Relaxed point defects in Sc2Si2O7 (P41212)

Each is one defect in a periodic cell, named by the atoms that it adds and removes. Nearby atoms may have rearranged, and its site needn't be the most stable one. Unless it was free, the lattice is the bulk crystal's, which may come from another functional.

One interstitial H atom (HO28Sc8Si8, net moment 1 μB), relaxed in r2SCAN with the lattice free:
45
Lattice="6.4005 -0.0173 -0.0209 -0.0173 6.4023 -0.0222 -0.038 -0.0403 11.6112" pbc="T T T"
O 1.97 5.506 0.459
O 6.005 4.242 0.748
Sc 3.963 5.47 1.247
O 5.928 0.228 1.348
Si 0.605 5.451 1.327
O 3.646 3.425 1.448
Si 2.555 2.229 1.492
Sc 5.588 2.276 1.506
O 3.555 1.032 2.041
O 1.169 2.317 2.339
O 1.151 5.236 2.851
O 4.076 5.223 3.348
O 5.353 2.83 3.663
Sc 4.118 0.798 4.167
Si 4.158 3.839 4.197
O 2.961 2.747 4.254
O 6.166 0.46 4.37
Sc 0.919 2.432 4.43
Si 0.942 5.782 4.37
O 2.158 0.37 4.964
O 0.869 4.425 5.25
O 4.407 4.391 5.709
O 4.385 0.941 6.257
O 0.405 2.122 6.601
Sc 2.457 0.956 7.119
Si 5.699 1.071 7.164
O 2.801 2.967 7.244
Si 3.882 4.18 7.232
Sc 0.93 4.074 7.365
O 0.345 6.218 7.416
O 2.885 5.384 7.74
O 5.237 4.071 8.104
H 0.28 6.076 8.436
O 5.107 1.246 8.669
O 2.266 1.13 9.177
O 0.981 3.461 9.565
Sc 2.226 5.457 9.947
O 0.129 5.956 9.966
Si 2.194 2.479 10.072
O 3.393 3.575 10.058
Si 5.342 0.617 10.178
Sc 5.422 3.937 10.185
O 4.188 5.983 10.713
O 5.444 1.972 11.05
O 1.989 1.93 11.587
